Relaxed crystal structures

CaCu2 (Imma), relaxed in PBEsol:
{"group": "Imma", "cell": {"a": 4.271, "b": 6.908, "c": 7.212}, "sites": [["Ca", "4e", 0, 0.25, 0.5511], ["Cu", "8h", 0, 0.0647, 0.1625]]}

RhCu2 (P-3m1), relaxed in r2SCAN:
{"group": "P-3m1", "cell": {"a": 2.622, "c": 12.511}, "sites": [["Rh", "2d", "1/3", "2/3", 0.088], ["Cu", "2c", 0, 0, 0.2596], ["Cu", "2d", "1/3", "2/3", 0.5803]]}

RhCu2 (P-3m1), no spin, relaxed in r2SCAN:
{"group": "P-3m1", "cell": {"a": 2.626, "c": 24.944}, "sites": [["Rh", "2d", "1/3", "2/3", 0.0444], ["Rh", "2c", 0, 0, 0.1329], ["Cu", "2d", "1/3", "2/3", 0.7812], ["Cu", "2d", "1/3", "2/3", 0.299], ["Cu", "2c", 0, 0, 0.3794], ["Cu", "2d", "1/3", "2/3", 0.5402]]}

ZrCu2 (P6/mmm), relaxed in r2SCAN:
{"group": "P6/mmm", "cell": {"a": 4.262, "c": 2.885}, "sites": [["Zr", "1a", 0, 0, 0], ["Cu", "2d", "1/3", "2/3", 0.5]]}

MgCu2 (P6/mmm), relaxed in r2SCAN:
{"group": "P6/mmm", "cell": {"a": 4.209, "c": 2.75}, "sites": [["Mg", "1a", 0, 0, 0], ["Cu", "2d", "1/3", "2/3", 0.5]]}

RhCu2 (I4/mmm), relaxed in r2SCAN:
{"group": "I4/mmm", "cell": {"a": 2.646, "c": 10.597}, "sites": [["Rh", "2a", 0, 0, 0], ["Cu", "4e", 0, 0, 0.3283]]}

RhCu2 (P4/nmm), relaxed in r2SCAN:
{"group": "P4/nmm", "origin": 2, "cell": {"a": 2.654, "c": 10.501}, "sites": [["Rh", "2c", 0.25, 0.25, 0.0876], ["Cu", "2c", 0.25, 0.25, 0.7363], ["Cu", "2c", 0.25, 0.25, 0.4214]]}

RhCu2 (P-3m1), relaxed in r2SCAN:
{"group": "P-3m1", "cell": {"a": 2.625, "c": 18.724}, "sites": [["Rh", "1a", 0, 0, 0], ["Rh", "2d", "1/3", "2/3", 0.1183], ["Cu", "2d", "1/3", "2/3", 0.7674], ["Cu", "2c", 0, 0, 0.3394], ["Cu", "2d", "1/3", "2/3", 0.4465]]}

RhCu2 (P-3m1), relaxed in PBEsol:
{"group": "P-3m1", "cell": {"a": 2.604, "c": 6.255}, "sites": [["Rh", "1a", 0, 0, 0], ["Cu", "2d", "1/3", "2/3", 0.3405]]}
